Relaxed structures from a DFT study of the Σ19 (331)[1-10] symmetric tilt grain boundary in rock-salt MgO

They can include metastable forms and reference structures, such as a clean host or a free molecule. Learned potentials proposed many of the starting structures, and made any amorphous part.

One form of the boundary (66 Mg and 66 O atoms), relaxed in r2SCAN:
132
Lattice="5.945 0 0 -1.4863 6.4784 0 0.0002 -0.6842 32.7545" pbc="T T T"
Mg 1.486 0.001 0
Mg 2.973 6.478 0
O 0 4.434 0.476
O 2.973 4.431 0.474
Mg -0.001 2.389 0.978
Mg 2.974 2.384 0.964
O 2.971 0.342 1.449
O 0.002 0.343 1.455
Mg 1.486 4.771 1.916
Mg 4.459 4.77 1.914
O 1.483 2.726 2.417
O 4.462 2.728 2.412
Mg 1.487 0.691 2.903
Mg 4.459 0.684 2.903
O 2.975 5.114 3.348
O -0.003 5.105 3.356
Mg 2.974 3.062 3.824
Mg -0.002 3.084 3.924
O 2.985 1.029 4.353
O -0.015 1.051 4.382
Mg 1.457 5.422 4.778
Mg 4.486 5.411 4.786
O 1.536 3.393 5.304
O 4.41 3.389 5.306
Mg 1.463 1.443 5.796
Mg 4.477 1.441 5.791
O -0.012 5.914 6.141
O 2.979 5.719 6.181
Mg 2.973 3.634 6.62
O 2.983 1.698 7.367
Mg 1.484 6.165 7.448
Mg 4.456 6.165 7.481
O 0.011 1.698 7.562
Mg 0.001 3.634 8.31
O 0.006 5.718 8.747
O 2.96 5.913 8.788
Mg 1.505 1.441 9.137
Mg 4.435 1.442 9.133
O 1.438 3.388 9.624
O 4.508 3.393 9.626
Mg 1.514 5.41 10.143
Mg 4.43 5.421 10.151
O 2.958 1.05 10.547
O 0.013 1.028 10.576
Mg 2.971 3.083 11.006
Mg 0.002 3.061 11.106
O 0.002 5.113 11.581
O 2.97 5.104 11.573
Mg 1.486 0.684 12.026
Mg 4.459 0.69 12.026
O 1.489 2.727 12.518
O 4.455 2.725 12.513
Mg 1.487 4.769 13.014
Mg 4.458 4.77 13.014
O -0.002 0.342 13.48
O 2.975 0.342 13.473
Mg 0.001 2.383 13.969
Mg 2.972 2.387 13.954
O 0 4.43 14.455
O 2.973 4.432 14.453
Mg 1.487 0 14.928
Mg 4.459 0.001 14.929
O 1.487 2.044 15.41
O 4.458 2.045 15.41
Mg 1.487 4.089 15.9
Mg 4.458 4.09 15.898
O 0 -0.342 16.377
O 2.973 -0.342 16.377
Mg 0.001 1.704 16.857
Mg 2.972 1.705 16.855
O 0.001 3.749 17.345
O 2.972 3.75 17.344
Mg 0 5.793 17.826
Mg 2.972 5.794 17.826
O 1.486 1.362 18.301
O 4.459 1.364 18.299
Mg 1.487 3.407 18.801
Mg 4.458 3.411 18.786
O 1.484 5.452 19.281
O 4.461 5.453 19.274
Mg 0.001 1.024 19.741
Mg 2.972 1.025 19.741
O 0.004 3.069 20.241
O 2.97 3.067 20.236
Mg 0 5.104 20.729
Mg 2.973 5.11 20.729
O 1.489 0.69 21.181
O 4.457 0.681 21.174
Mg 4.457 2.733 21.648
Mg 1.488 2.711 21.748
O 1.501 4.744 22.208
O 4.446 4.766 22.178
Mg 0.029 0.373 22.604
Mg 2.945 0.384 22.612
O -0.049 2.402 23.128
O 3.021 2.406 23.13
Mg 0.024 4.352 23.622
Mg 2.954 4.353 23.617
O 1.499 -0.119 23.967
O 4.453 0.077 24.008
Mg 4.458 2.16 24.444
O 4.448 4.096 25.192
Mg 0.003 -0.37 25.274
Mg 2.975 -0.37 25.307
O 1.476 4.096 25.388
Mg 1.486 2.16 26.135
O 4.471 -0.12 26.614
O 1.48 0.075 26.573
Mg -0.018 4.353 26.963
Mg 2.996 4.352 26.959
O 0.049 2.405 27.449
O 2.923 2.401 27.451
Mg -0.027 0.383 27.968
Mg 3.002 0.372 27.976
O 4.474 4.744 28.373
O 1.474 4.765 28.402
Mg 4.461 2.71 28.83
Mg 1.485 2.732 28.93
O 1.484 0.68 29.406
O 4.462 0.689 29.399
Mg 0 5.11 29.851
Mg 2.972 5.103 29.851
O -0.003 3.066 30.342
O 2.976 3.068 30.337
Mg 0 1.025 30.84
Mg 2.973 1.023 30.838
O 1.488 5.452 31.305
O 4.457 5.451 31.3
Mg 1.485 3.41 31.791
Mg 4.46 3.405 31.776
O 1.486 1.363 32.28
O 4.459 1.36 32.278

One form of the boundary (68 Mg and 68 O atoms), relaxed in r2SCAN:
136
Lattice="5.945 0 0 -1.4863 6.4784 0 -1.4859 1.7057 33.6252" pbc="T T T"
Mg 0 0 0
Mg 2.973 0 0
O 1.486 4.436 0.487
O 4.459 4.435 0.488
Mg 1.487 2.387 0.958
Mg 4.458 2.384 0.955
O 4.459 0.338 1.441
O 1.486 0.343 1.46
Mg 0.003 4.777 1.941
Mg 2.969 4.777 1.934
O 0.002 2.724 2.396
O 2.971 2.724 2.397
Mg 0 0.683 2.894
Mg 2.972 0.679 2.898
O 1.484 5.121 3.389
O 4.462 5.117 3.387
Mg 1.483 3.056 3.845
Mg 4.462 3.068 3.825
O 4.46 1.021 4.305
O 1.485 1.046 4.406
Mg 2.988 5.467 4.837
Mg -0.018 5.5 4.874
O 0.016 3.361 5.265
O 2.955 3.372 5.257
Mg -0.098 1.324 5.803
Mg 3.07 1.338 5.795
O -1.467 5.856 6.282
O 1.461 5.878 6.274
Mg 1.47 3.901 6.625
Mg 4.465 3.651 6.685
O 4.456 1.605 7.23
Mg 2.981 6.102 7.811
O -0.005 4.097 7.939
O 2.968 4.097 7.909
Mg 0.008 6.102 8.039
O 1.483 1.606 8.619
Mg 1.492 3.651 9.163
Mg 4.443 3.901 9.223
O -1.511 5.879 9.575
O 1.506 5.857 9.566
Mg 2.875 1.324 10.045
Mg 0.098 1.338 10.053
O -0.018 3.373 10.592
O 2.988 3.362 10.584
Mg 0.016 5.467 11.012
Mg 2.955 5.5 10.975
O 4.458 1.047 11.443
O 1.488 1.022 11.543
Mg 1.49 3.068 12.024
Mg 4.456 3.057 12.003
O -1.489 5.121 12.46
O 1.489 5.118 12.463
Mg 0 0.679 12.949
Mg 2.973 0.683 12.954
O -0.002 2.725 13.452
O 2.975 2.724 13.451
Mg -0.003 4.777 13.916
Mg 2.976 4.776 13.909
O 0 6.818 14.404
O 2.973 6.822 14.388
Mg 1.486 2.385 14.892
Mg 4.459 2.389 14.89
O -1.487 4.435 15.365
O 1.487 4.434 15.364
Mg -1.485 6.479 15.846
Mg 1.486 6.478 15.845
O 0 2.045 16.336
O 2.973 2.045 16.333
Mg 0 4.092 16.814
Mg 2.972 4.092 16.811
O 0 6.139 17.293
O 2.973 6.139 17.289
Mg 1.487 1.706 17.78
Mg 4.458 1.706 17.78
O 4.459 3.749 18.26
O 1.486 3.75 18.261
Mg -1.486 5.796 18.736
Mg 1.487 5.799 18.734
O 0 1.362 19.237
O 2.973 1.366 19.221
Mg -0.003 3.408 19.716
Mg 2.976 3.408 19.709
O -0.002 5.46 20.174
O 2.975 5.459 20.173
Mg 0 7.501 20.671
Mg 2.973 7.505 20.676
O 1.483 3.067 21.162
O 4.461 3.063 21.165
Mg -1.483 5.127 21.622
Mg 1.483 5.116 21.601
O 1.485 7.162 22.082
O -1.485 7.137 22.182
Mg 2.957 2.717 22.613
Mg 0.018 2.685 22.65
O -0.016 4.822 23.042
O 2.991 4.811 23.034
Mg 2.875 6.846 23.572
Mg 0.098 6.86 23.58
O 4.484 2.306 24.05
O 1.467 2.328 24.059
Mg -1.47 4.283 24.402
Mg 1.481 4.533 24.462
O 1.489 6.578 25.007
Mg 2.965 2.082 25.587
O 0.005 4.087 25.716
O 2.978 4.087 25.686
Mg -0.008 2.082 25.815
O -1.483 6.579 26.395
Mg -1.492 4.533 26.94
Mg 1.503 4.284 27
O 4.439 2.328 27.343
O 1.512 2.306 27.352
Mg -0.097 6.846 27.83
Mg 3.071 6.86 27.822
O 0.018 4.812 28.368
O 2.957 4.823 28.36
Mg -0.016 2.717 28.788
Mg 2.991 2.685 28.751
O 1.488 7.138 29.219
O -1.487 7.163 29.32
Mg -1.489 5.117 29.801
Mg 1.49 5.128 29.78
O -1.489 3.067 30.239
O 1.489 3.063 30.236
Mg 0.001 7.506 30.727
Mg 2.973 7.502 30.731
O 0.002 5.46 31.228
O 2.971 5.461 31.229
Mg 0.003 3.408 31.691
Mg 2.97 3.408 31.684
O -1.486 7.846 32.184
O 1.487 7.841 32.165
Mg -1.486 5.8 32.67
Mg 1.486 5.797 32.667
O -1.486 3.749 33.137
O 1.487 3.748 33.139

One form of the boundary (33 Mg and 33 O atoms), relaxed in r2SCAN:
66
Lattice="2.9725 0 0 -1.4863 6.4784 0 0 0.293 32.033" pbc="T T T"
Mg 1.486 0 0
O 0 4.429 0.47
Mg 0 2.39 0.978
O 0 0.342 1.446
Mg 1.486 4.767 1.912
O 1.486 2.734 2.433
Mg 1.486 0.687 2.891
O 0 5.102 3.345
Mg 0 3.083 3.899
O 0 1.033 4.335
Mg 1.486 5.41 4.771
O 1.486 3.43 5.392
Mg 1.486 1.435 5.752
O 0 5.735 6.15
Mg 0 3.724 7.024
O 0 1.732 7.198
Mg 1.486 6.218 7.424
O 0 6.308 8.685
Mg 1.486 1.796 8.781
O 1.486 3.818 8.849
Mg 1.486 5.937 9.923
O 0 1.565 10.277
Mg 0 3.556 10.565
O 0 5.544 11.264
Mg 1.486 1.212 11.691
O 1.486 3.236 12.107
Mg 1.486 5.233 12.68
O 0 0.83 13.125
Mg 0 2.884 13.575
O 0 4.913 14.111
Mg 1.486 0.49 14.571
O 1.486 2.538 15.034
Mg 1.486 4.574 15.551
O 0 0.147 16.017
Mg 0 2.197 16.482
O 0 4.234 16.999
Mg 0 6.282 17.462
O 1.486 1.859 17.922
Mg 1.486 3.887 18.458
O 1.486 5.942 18.908
Mg 0 1.538 19.353
O 0 3.535 19.926
Mg 0 5.559 20.342
O 1.486 1.227 20.769
Mg 1.486 3.216 21.468
O 1.486 5.206 21.756
Mg 0 0.834 22.11
O 0 2.954 23.184
O 1.486 0.463 23.348
Mg 0 4.975 23.252
Mg 0 0.553 24.609
O 1.486 5.04 24.835
Mg 1.486 3.048 25.009
O 1.486 1.036 25.883
Mg 0 5.336 26.281
O 0 3.341 26.641
Mg 0 1.361 27.262
O 1.486 5.738 27.699
Mg 1.486 3.688 28.134
O 1.486 1.669 28.688
Mg 0 6.085 29.142
O 0 4.038 29.6
Mg 0 2.005 30.121
O 1.486 6.429 30.587
Mg 1.486 4.381 31.055
O 1.486 2.342 31.563

One form of the boundary (32 Mg and 32 O atoms), relaxed in r2SCAN:
64
Lattice="2.9725 0 0 -1.4863 6.4784 0 -1.487 -1.7032 31.7411" pbc="T T T"
Mg -0.743 3.239 0
O 2.229 1.194 0.49
Mg 0.743 5.624 0.955
O 0.743 3.581 1.444
Mg 0.743 1.541 1.943
O -0.743 5.963 2.403
Mg -0.744 3.911 2.891
O 2.23 1.885 3.391
Mg 2.231 -0.173 3.828
O 0.74 4.249 4.336
Mg 0.738 2.247 4.878
O 0.755 0.198 5.257
Mg -0.747 4.527 5.794
O -0.775 2.524 6.359
Mg 2.263 0.533 6.575
O 0.734 5.09 7.1
O 0.592 0.958 8.417
Mg -0.938 2.381 8.417
Mg -0.753 5.408 8.418
O 0.734 5.091 9.736
Mg -0.71 0.534 10.26
O -0.776 2.526 10.476
Mg -0.747 4.527 11.042
O 0.754 0.2 11.578
Mg 0.737 2.248 11.957
O 0.74 4.249 12.5
Mg 2.231 -0.172 13.005
O -0.743 1.886 13.444
Mg -0.744 3.911 13.947
O 0.743 -0.514 14.428
Mg 0.743 1.543 14.893
O 0.743 3.58 15.397
Mg -0.743 -0.852 15.871
O -0.743 1.195 16.344
Mg -0.744 3.232 16.848
O -0.743 5.29 17.313
Mg 0.744 0.864 17.794
O 0.742 2.889 18.297
Mg -2.231 4.947 18.737
O -0.74 0.526 19.241
Mg -0.738 2.527 19.784
O -0.755 4.576 20.163
Mg 0.746 0.248 20.699
O 0.775 2.25 21.265
Mg 0.71 4.241 21.482
O -0.734 -0.316 22.005
Mg 0.752 -0.633 23.323
Mg 0.937 2.395 23.324
O -0.593 3.817 23.324
O -0.735 -0.315 24.641
Mg -2.263 4.242 25.166
O 0.775 2.251 25.382
Mg 0.746 0.248 25.947
O -0.756 4.577 26.484
Mg -0.738 2.529 26.863
O -0.741 0.526 27.405
Mg -2.232 4.949 27.913
O -2.23 2.89 28.35
Mg 0.743 0.864 28.851
O 0.742 -1.187 29.338
Mg -0.744 3.234 29.798
O -0.744 1.194 30.297
Mg -0.744 -0.849 30.786
O -2.23 3.581 31.251

One form of the boundary (33 Mg and 33 O atoms), relaxed in r2SCAN:
66
Lattice="2.9725 0 0 -1.4863 6.4784 0 -1.4857 -2.3842 32.7072" pbc="T T T"
O 1.486 0 0
Mg 0 4.434 0.476
O 0 2.387 0.964
Mg 0 0.346 1.456
O 1.486 4.77 1.923
Mg 1.487 2.718 2.409
O 1.486 0.691 2.907
Mg -0.002 5.112 3.347
O 0.003 3.056 3.854
Mg 0.006 1.053 4.394
O -1.498 5.484 4.775
Mg 1.49 3.333 5.312
O 1.519 1.331 5.876
Mg -0.034 5.819 6.093
O 0.01 3.897 6.617
O 0.154 -0.235 7.936
Mg 1.684 1.187 7.935
Mg 1.496 4.215 7.936
O 0.01 3.898 9.254
Mg 1.453 -0.659 9.778
O 1.519 1.332 9.994
Mg 1.491 3.335 10.559
O -1.497 5.485 11.097
Mg 0.006 1.055 11.476
O 0.004 3.057 12.017
Mg -0.001 5.113 12.525
O 1.486 0.693 12.962
Mg 1.488 2.719 13.463
O -1.486 4.771 13.95
Mg 0 0.349 14.41
O 0.001 2.389 14.91
Mg 0 4.432 15.398
O 1.487 0.002 15.864
Mg -1.486 2.047 16.354
O -1.486 4.092 16.843
Mg 0 -0.338 17.309
O 0 1.706 17.797
Mg 0 3.745 18.297
O 1.486 -0.676 18.757
Mg -1.487 1.375 19.244
O -1.486 3.401 19.745
Mg 0.002 -1.019 20.182
O -0.003 1.038 20.69
Mg -0.005 3.04 21.232
O 1.498 -1.391 21.61
Mg -1.49 0.76 22.148
O -1.519 2.762 22.713
Mg -1.453 4.753 22.929
O -0.009 0.196 23.453
Mg -1.496 -0.121 24.772
Mg -1.683 2.907 24.772
O -0.153 4.33 24.772
O -0.009 0.197 26.09
Mg 0.034 -1.724 26.615
O -1.519 2.763 26.831
Mg -1.49 0.761 27.395
O 1.498 -1.389 27.932
Mg -0.005 3.041 28.313
O -0.003 1.039 28.853
Mg 0.002 -1.018 29.361
O -1.486 3.403 29.8
Mg -1.487 1.377 30.298
O -1.486 -0.676 30.785
Mg 0.001 3.748 31.251
O 0 1.707 31.744
Mg 0 -0.339 32.231
